Relaxed structures: Fm-3m CsF(100) on Fm-3m GeTe(100)

1 cell of CsF(100) on 1 of GeTe(100), with [01-1] along [011]; the film is strained by −0.1% and −0.1% in the plane and +0.3% along its normal. The learned potential PET-MAD placed the film on the substrate, for up to three pairs of terminations. DFT then relaxed up to 6 Å on each side of the interface, with the rest of the substrate held and the rest of the film rigid, and the same atoms of each slab alone.

The interface (7 Cs, 7 F, 8 Ge and 8 Te atoms), relaxed in r2SCAN+rVV10:
30
Lattice="4.2036 0 0 0 4.2036 0 0 0 56" pbc="T T F"
Te 0.001 4.084 6.852
Ge 2.103 2.269 7.024
Ge 4.2 0.091 9.686
Te 2.103 2.001 9.806
Te 0 0 12.828
Ge 2.102 2.102 12.828
Ge 0 0 15.801
Te 2.102 2.102 15.801
Te 0 0 18.773
Ge 2.102 2.102 18.773
Ge 0 0 21.745
Te 2.102 2.102 21.745
Te 4.197 4.14 24.778
Ge 2.095 2.199 24.903
Ge 0 0.177 27.523
Te 2.099 2.025 27.716
F 0.027 1.76 31.191
Cs 2.13 3.879 31.163
Cs 0.04 1.734 34.119
F 2.142 3.834 34.121
F 0.055 1.716 37.101
Cs 2.157 3.818 37.101
Cs 0.055 1.716 40.086
F 2.157 3.818 40.086
F 0.055 1.716 43.07
Cs 2.157 3.818 43.07
Cs 0.062 1.724 46.062
F 2.155 3.826 46.131
F 0.05 1.716 48.968
Cs 2.154 3.819 49.079

The strained slab of Fm-3m CsF(100) alone (7 Cs and 7 F atoms), relaxed in r2SCAN+rVV10:
14
Lattice="4.2036 0 0 0 4.2036 0 0 0 32" pbc="T T F"
Cs 2.153 3.795 6.996
F 0.063 1.687 7.104
Cs 0.065 1.687 10.025
F 2.162 3.796 9.957
F 0.072 1.686 13.026
Cs 2.174 3.788 13.026
Cs 0.072 1.686 16.01
F 2.174 3.788 16.01
F 0.072 1.686 18.995
Cs 2.174 3.788 18.995
Cs 0.079 1.694 21.987
F 2.173 3.796 22.056
F 0.068 1.687 24.893
Cs 2.172 3.789 25.004
